Relaxed surfaces of CoNi3H8 (Pm-3m)

Miller indices refer to the conventional cell with roughly a = 4.0 Å. A slab's termination, or an adsorbate's site, needn't be the most stable one. Unless it was free, the lattice is the bulk crystal's, which may come from another functional.

A (111) slab (5 Co, 40 H and 15 Ni atoms), relaxed in PBEsol:
60
Lattice="5.6483 0 0 2.8242 4.8916 0 0 0 24.4828" pbc="T T F"
H 0 0 6.979
H 4.294 2.479 6.968
H 7.002 2.479 6.968
H 5.648 4.824 6.968
Ni 1.406 0.811 7.671
Ni 4.243 0.811 7.671
Ni 2.824 3.269 7.671
Co 5.648 3.261 7.702
H 5.648 1.652 8.14
H 4.255 4.065 8.14
H 7.042 4.065 8.14
H 2.824 1.631 8.178
H 5.648 3.261 9.305
H 1.45 0.837 9.361
H 4.198 0.837 9.361
H 2.824 3.217 9.361
Co 2.824 1.631 9.952
Ni 5.648 1.629 9.96
Ni 4.235 4.077 9.96
Ni 7.062 4.077 9.96
H 0 0 10.544
H 2.824 0.033 10.494
H 1.44 2.429 10.494
H 4.208 2.429 10.494
H 2.824 1.631 11.616
H 5.648 1.591 11.676
H 4.202 4.096 11.676
H 7.094 4.096 11.676
Co 0 0 12.241
Ni 2.824 0 12.241
Ni 1.412 2.446 12.241
Ni 4.236 2.446 12.241
H 1.378 0.796 12.807
H 4.27 0.796 12.807
H 2.824 3.3 12.807
H 5.648 3.261 12.867
H 0 0 13.939
H 4.265 2.462 13.989
H 7.032 2.462 13.989
H 5.648 4.859 13.989
Ni 1.41 0.814 14.523
Ni 4.238 0.814 14.523
Ni 2.824 3.263 14.523
Co 5.648 3.261 14.531
H 5.648 1.674 15.122
H 4.274 4.054 15.122
H 7.022 4.054 15.122
H 2.824 1.631 15.178
H 1.431 0.826 16.343
H 4.217 0.826 16.343
H 2.824 3.239 16.343
H 5.648 3.261 16.305
Co 2.824 1.631 16.781
Ni 5.648 1.623 16.812
Ni 4.23 4.08 16.812
Ni 7.067 4.08 16.812
H 0 0 17.503
H 2.824 0.067 17.515
H 1.47 2.412 17.515
H 4.178 2.412 17.515

A (221) slab (8 Co, 64 H and 24 Ni atoms), relaxed in PBEsol with the first 37 atoms held:
96
Lattice="5.6483 0 0 2.8242 8.4725 0 0 0 24.7037" pbc="T T F"
H 5.648 7.025 10.355
Ni 4.236 8.002 10.663
Ni 7.06 8.002 10.663
H 2.824 0.482 11.037
H 5.648 0.506 10.971
H 4.271 4.73 11.004
H 7.025 4.73 11.004
Ni 2.824 5.648 11.329
Co 5.648 5.648 11.329
H 5.648 2.342 11.62
H 2.824 2.318 11.686
H 4.271 6.566 11.653
H 7.025 6.566 11.653
Ni 1.412 3.295 11.994
Ni 4.236 3.295 11.994
H 1.447 0.023 12.335
H 4.201 0.023 12.335
H 5.648 4.271 12.302
H 2.824 4.248 12.368
Co 2.824 0.941 12.66
Ni 5.648 0.941 12.66
H 1.447 1.859 12.984
H 4.201 1.859 12.984
H 2.824 6.084 13.018
H 5.648 6.107 12.951
Ni 4.236 7.06 13.326
Ni 7.06 7.06 13.326
H 5.648 8.037 13.633
H 1.447 3.789 13.667
H 4.201 3.789 13.667
H 2.824 8.014 13.7
Co 2.824 4.707 13.991
Ni 5.648 4.707 13.991
H 2.824 1.4 14.283
H 5.648 1.377 14.349
H 4.201 5.625 14.316
H 7.096 5.625 14.316
H 1.462 1.737 6.977
H 4.186 1.737 6.977
H 1.45 3.568 7.523
H 4.198 3.568 7.523
H 2.824 7.843 7.538
Co 2.824 2.576 7.589
Ni 5.648 2.58 7.564
H 5.648 7.915 7.55
Ni 1.414 0.371 8.05
Ni 4.234 0.371 8.05
H 4.175 5.761 8.128
H 7.122 5.761 8.128
H 2.824 1.244 8.424
H 5.648 1.223 8.443
Co 2.824 6.63 8.713
Ni 5.648 6.622 8.677
H 2.824 3.307 8.991
H 5.648 3.297 9.024
H 4.219 7.479 8.988
H 7.078 7.479 8.988
Ni 4.249 4.327 9.098
Ni 7.048 4.327 9.098
H 2.824 5.225 9.566
H 5.648 5.218 9.613
H 1.378 0.975 9.691
H 4.27 0.975 9.691
Ni 2.824 1.903 10.107
Co 5.648 1.89 10.085
H 1.374 2.862 10.307
H 4.275 2.862 10.307
H 2.824 7.042 10.275
Ni 1.41 2.358 14.55
Ni 4.238 2.358 14.55
H 2.824 3.341 14.964
H 5.648 3.324 15.035
H 4.223 7.529 15.085
H 7.073 7.529 15.085
Co 2.824 8.426 15.467
H 1.395 0.887 15.618
H 4.253 0.887 15.618
H 2.824 5.23 15.638
Ni 5.648 8.378 15.579
H 5.648 5.228 15.661
Ni 4.242 6.106 15.97
Ni 7.055 6.106 15.97
H 1.396 3.067 16.235
H 4.252 3.067 16.235
H 5.648 6.975 16.53
H 2.824 7.074 16.462
Ni 2.824 3.885 16.617
Co 5.648 3.863 16.564
H 5.648 0.632 17.008
H 2.824 0.67 17.127
Ni 1.429 1.668 17.051
Ni 4.219 1.668 17.051
H 4.288 4.8 17.125
H 7.009 4.8 17.125
H 5.648 2.558 17.638
H 2.824 2.505 17.659

A (211) slab (7 Co, 56 H and 21 Ni atoms), relaxed in PBEsol:
84
Lattice="5.6483 0 0 0 6.9178 0 0 0 25.4337" pbc="T T F"
H 5.627 1.47 6.7
H 4.086 2.255 6.888
H 1.434 2.499 6.889
Ni 4.366 0.809 7.578
Co 0.072 2.699 7.688
H 0.053 4.349 7.665
H 2.753 0.8 7.822
H 2.815 4.241 7.762
Ni 2.741 2.601 7.952
H 0.059 1.224 8.444
H 4.226 6.314 8.375
H 1.433 6.364 8.547
H 1.267 2.925 8.748
H 4.296 2.973 8.663
Ni 4.235 4.633 8.716
Ni 1.427 4.657 8.727
Co 2.795 0.024 9.368
H 2.841 5.25 9.445
H 2.783 1.729 9.477
H 5.647 5.114 9.533
Ni 0.02 6.803 9.497
H 1.385 0.61 10.139
H 4.265 0.578 10.164
Ni 1.44 2.315 10.349
Ni 4.208 2.307 10.28
H 4.265 4.051 10.333
H 1.396 4.059 10.354
H 5.638 2.866 11.024
H 2.823 6.39 10.982
H 2.838 2.895 11.136
Ni 2.833 4.653 11.14
H 0.01 6.256 11.093
Co 0.002 4.568 11.155
Ni 1.43 0.002 11.859
Ni 4.232 0.011 11.852
H 1.463 1.743 11.93
H 4.201 1.749 11.894
H 1.381 5.175 11.923
H 4.276 5.181 11.918
H 0.004 0.576 12.703
H 2.832 0.616 12.692
Co 2.846 2.306 12.717
Ni 5.646 2.306 12.717
H 0.004 4.035 12.73
H 2.832 3.995 12.742
H 1.463 2.869 13.504
H 4.201 2.863 13.54
H 4.276 6.349 13.515
H 1.381 6.355 13.511
Ni 1.43 4.61 13.575
Ni 4.232 4.601 13.582
Co 0.002 0.043 14.278
H 2.838 1.717 14.298
H 0.01 5.274 14.34
Ni 2.833 6.877 14.294
H 5.638 1.746 14.409
H 2.823 5.139 14.452
H 1.396 0.553 15.08
H 4.265 0.561 15.101
Ni 1.44 2.297 15.085
Ni 4.208 2.305 15.154
H 1.385 4.002 15.295
H 4.265 4.034 15.27
Ni 0.02 4.726 15.937
H 5.647 6.415 15.901
H 2.783 2.883 15.957
H 2.841 6.28 15.989
Co 2.795 4.588 16.066
H 1.267 1.686 16.685
Ni 1.427 6.873 16.706
Ni 4.235 6.897 16.718
H 4.296 1.638 16.77
H 1.433 5.165 16.887
H 0.059 3.388 16.99
H 4.226 5.215 17.059
Ni 2.741 2.01 17.482
H 2.753 3.811 17.611
H 2.815 0.371 17.671
Co 0.072 1.913 17.746
H 0.053 0.263 17.769
Ni 4.366 3.803 17.856
H 1.434 2.113 18.545
H 4.086 2.357 18.546
H 5.627 3.141 18.734

A (110) slab (4 Co, 32 H and 12 Ni atoms), relaxed in PBEsol with the first 24 atoms held:
48
Lattice="3.994 0 0 0 5.6483 0 0 0 23.9397" pbc="T T F"
Ni 0 0 9.834
H 0.974 1.447 9.834
H 3.02 1.447 9.834
Co 0 2.824 9.834
H 0.974 4.201 9.834
H 3.02 4.201 9.834
Ni 1.997 1.412 11.246
H 0.974 2.824 11.211
H 3.02 2.824 11.211
Ni 1.997 4.236 11.246
H 0.974 0 11.281
H 3.02 0 11.281
Co 0 0 12.658
H 0.974 1.377 12.658
H 3.02 1.377 12.658
Ni 0 2.824 12.658
H 0.974 4.271 12.658
H 3.02 4.271 12.658
H 0.974 0 14.035
H 3.02 0 14.035
Ni 1.997 1.412 14.07
H 0.974 2.824 14.106
H 3.02 2.824 14.106
Ni 1.997 4.236 14.07
H 0.92 1.381 6.872
H 3.074 1.381 6.872
H 0.92 4.267 6.872
H 3.074 4.267 6.872
Co 0 0 7.202
Ni 0 2.824 7.193
Ni 1.997 1.422 8.244
Ni 1.997 4.227 8.244
H 1.015 0 8.407
H 2.979 0 8.407
H 1.023 2.824 8.457
H 2.971 2.824 8.457
H 0.92 1.427 15.468
H 3.074 1.427 15.468
H 0.92 4.221 15.468
H 3.074 4.221 15.468
Co 0 2.824 15.613
Ni 0 0 15.699
Ni 1.997 1.396 16.683
Ni 1.997 4.252 16.683
H 1.016 2.824 16.941
H 2.978 2.824 16.941
H 1.082 0 17.044
H 2.912 0 17.044
